Relaxed crystal structures

NdCoH6 (R-3m), relaxed in r2SCAN+rVV10:
{"group": "R-3m", "cell": {"a": 4.424, "c": 11.166}, "sites": [["Nd", "3a", 0, 0, 0], ["Co", "3b", 0, 0, 0.5], ["H", "18h", 0.168, 0.832, 0.2403]]}

TbCoO3 (Pnma), relaxed in r2SCAN+rVV10:
{"group": "Pnma", "cell": {"a": 5.388, "b": 7.371, "c": 5.138}, "sites": [["Tb", "4c", 0.0667, 0.25, 0.4827], ["Co", "4a", 0, 0, 0], ["O", "4c", 0.4778, 0.25, 0.5931], ["O", "8d", 0.2013, 0.5473, 0.6965]]}

TbGaO3 (Pnma), no spin, relaxed in r2SCAN+rVV10:
{"group": "Pnma", "cell": {"a": 5.53, "b": 7.553, "c": 5.263}, "sites": [["Tb", "4c", 0.0653, 0.25, 0.4825], ["Ga", "4a", 0, 0, 0], ["O", "4c", 0.4677, 0.25, 0.6032], ["O", "8d", 0.1982, 0.5532, 0.6962]]}

TbCoO3 (Pnma), relaxed in r2SCANh:
{"group": "Pnma", "cell": {"a": 5.372, "b": 7.366, "c": 5.146}, "sites": [["Tb", "4c", 0.0648, 0.25, 0.4838], ["Co", "4a", 0, 0, 0], ["O", "4c", 0.4782, 0.25, 0.5907], ["O", "8d", 0.2025, 0.5465, 0.6986]]}

LaCoN3 (C2/m), relaxed in r2SCAN+rVV10:
{"group": "C2/m", "cell": {"a": 10.651, "b": 4.02, "c": 7.424, "beta": 103.2}, "sites": [["La", "4i", 0.164, 0, 0.2979], ["Co", "4i", 0.4583, 0, 0.3452], ["N", "4i", 0.3497, 0, 0.9598], ["N", "4i", 0.3666, 0, 0.5262], ["N", "4i", 0.3937, 0, 0.1196]]}
